Relaxed point defects in Gd2Mo3O12 (P-421m)

Each is one defect in a periodic cell, named by the atoms that it adds and removes. Nearby atoms may have rearranged, and its site needn't be the most stable one. Unless it was free, the lattice is the bulk crystal's, which may come from another functional.

One interstitial As atom (AsGd8Mo12O48, net moment 1 μB), relaxed in r2SCAN with the lattice free:
69
Lattice="-7.3694 -7.3979 0.0025 -7.3766 7.4054 -0.0129 22.1116 0.0001 -10.7452" pbc="T T T"
As 14.481 -3.694 -10.382
O 12.607 -4.112 -9.89
O 16.942 -3.269 -9.869
O 7.828 -1.629 -9.884
O 14.305 1.595 -9.864
O 12.335 3.481 -9.651
O 9.772 -3.56 -9.642
O 15.095 -1.108 -9.597
O 6.967 1.056 -9.573
Gd 8.666 5.069 -7.953
Gd 8.772 -2.378 -7.926
Gd 6.05 2.272 -7.889
Gd 13.31 2.342 -7.932
O 11.037 -1.718 -7.666
O 2.007 0.001 -7.556
O 11.052 1.66 -7.642
O 3.602 -2.391 -7.483
O 8.699 -0.087 -7.529
O 5.324 -0.034 -7.521
O 13.383 0.043 -7.527
O 3.745 2.352 -7.519
O 8.276 -4.726 -7.401
O 6.45 -2.708 -7.404
O 8.389 2.75 -7.338
O 6.321 4.612 -7.319
Mo 5.078 -1.643 -6.887
Mo 12.608 -1.419 -6.929
Mo 9.471 1.377 -6.932
Mo 2.267 1.603 -6.912
O 5.758 -5.026 -5.578
O 8.956 -2.396 -5.584
O 1.308 -2.095 -5.608
O 6.081 2.047 -5.577
O 2.221 -6.163 -5.187
O -2.289 -1.261 -5.201
O 2.371 1.535 -5.161
O 4.981 -1.581 -5.135
Mo -1.571 -5.219 -3.85
Mo 1.553 -2.207 -3.879
Mo -1.526 2.141 -3.853
Mo 1.48 5.247 -3.859
O 2.294 -3.751 -3.477
O -2.329 -3.677 -3.485
O 0.016 1.413 -3.428
O -0.057 5.99 -3.438
O -4.619 -0.996 -3.323
O 2.679 -0.918 -3.315
O 4.665 0.89 -3.311
O -2.791 0.978 -3.322
O -0.008 -1.997 -3.101
O -1.797 3.685 -3.058
O 1.729 3.703 -3.063
O -0.026 -5.418 -3.038
Gd -2.28 -1.389 -2.887
Gd -5.129 1.366 -2.902
Gd 2.291 1.415 -2.816
Gd -2.326 5.974 -2.824
O -3.308 -2.313 -1.098
O -1.34 -0.398 -1.085
O -6.031 0.368 -1.09
O -4.058 2.315 -1.12
O -3.937 -5.085 -1.046
O -8.797 -0.394 -0.997
O 1.397 0.396 -0.984
O -3.518 5.096 -1.03
Mo -3.684 3.65 -0.061
Mo -3.701 -3.658 -0.041
Mo -7.416 0.136 -0.027
Mo -7.343 7.238 -0.025
